Relaxed structures: Hg0.6875Cd0.3125Te/Hg0.125Cd0.875Te on CdTe(001)

Each layer is strained to the substrate's lattice, and an alloy is one quasirandom cell.

A superlattice of the two layers (Cd26Hg22Te48), relaxed in r2SCAN:
96
Lattice="9.232 0 0 0 9.232 0 0 0 39.2102" pbc="T T T"
Hg -0.001 0 0.817
Cd 4.616 -0.001 0.82
Hg 0 4.617 0.816
Hg 4.616 4.617 0.819
Te 2.31 0.001 2.452
Te 6.922 0 2.452
Te 2.307 4.616 2.455
Te 6.925 4.616 2.454
Hg 2.308 2.307 4.092
Hg 6.924 2.307 4.091
Hg 2.308 6.925 4.09
Hg 6.923 6.925 4.09
Te 0 2.308 5.727
Te 4.616 2.309 5.731
Te 0 6.925 5.725
Te 4.616 6.921 5.73
Hg -0.001 0 7.361
Hg 0 4.616 7.361
Cd 4.618 4.615 7.362
Hg 4.617 9.231 7.364
Te 6.925 0 9.006
Te 2.313 4.62 8.996
Te 6.919 4.616 9.001
Te 2.307 9.228 9.001
Hg 2.31 2.308 10.632
Cd 6.924 2.311 10.629
Cd 2.309 6.922 10.633
Cd 6.923 6.922 10.631
Te 4.622 2.304 12.268
Te 9.229 2.309 12.262
Te 0 6.924 12.257
Te 4.616 6.93 12.262
Hg -0.001 0 13.9
Hg 0 4.617 13.9
Hg 4.617 4.617 13.902
Cd 4.615 9.231 13.902
Te 2.31 0 15.533
Te 6.921 0.001 15.534
Te 2.307 4.616 15.535
Te 6.926 4.616 15.537
Hg 2.308 2.308 17.171
Hg 6.924 2.308 17.173
Hg 2.308 6.925 17.17
Hg 6.924 6.925 17.172
Te 0.001 2.31 18.809
Te 4.615 2.308 18.814
Te 0.001 6.92 18.808
Te 4.616 6.924 18.814
Hg 0.001 -0.001 20.441
Cd 4.615 0.001 20.439
Cd 0.002 4.615 20.443
Cd 4.615 4.616 20.441
Te 2.314 0 22.079
Te 2.308 4.616 22.073
Te 6.924 4.622 22.069
Te 6.919 9.228 22.074
Cd 2.307 2.31 23.704
Hg 6.923 2.309 23.707
Cd 2.308 6.922 23.706
Cd 6.925 6.923 23.708
Te 0.005 2.308 25.342
Te 4.609 2.308 25.343
Te 0 6.924 25.338
Te 4.616 6.924 25.338
Cd -0.001 4.618 26.969
Cd 4.616 4.618 26.97
Cd -0.001 9.231 26.969
Cd 4.616 9.231 26.97
Te 2.308 0 28.601
Te 6.924 0 28.601
Te 2.308 4.616 28.601
Te 6.924 4.616 28.601
Cd 2.309 2.307 30.232
Cd 6.923 2.307 30.232
Cd 2.31 6.924 30.231
Cd 6.923 6.924 30.231
Te 0 2.314 31.859
Te 4.616 2.309 31.864
Te 0 6.916 31.858
Te 4.616 6.924 31.864
Hg 0.001 -0.001 33.495
Cd 4.614 0.001 33.492
Cd 0.001 4.615 33.498
Cd 4.614 4.616 33.496
Te 2.314 0 35.133
Te 2.308 4.616 35.129
Te 6.924 4.622 35.124
Te 6.919 9.226 35.127
Cd 2.308 2.31 36.758
Hg 6.922 2.308 36.76
Cd 2.309 6.922 36.76
Cd 6.924 6.922 36.763
Te 0.003 2.308 38.391
Te 4.61 2.304 38.397
Te 0 6.924 38.387
Te 4.616 6.93 38.392
